Relaxed crystal structures

GaAs (F-43m), relaxed in r2SCAN:
{"group": "F-43m", "cell": {"a": 5.666}, "sites": [["Ga", "4a", 0, 0, 0], ["As", "4c", 0.25, 0.25, 0.25]]}
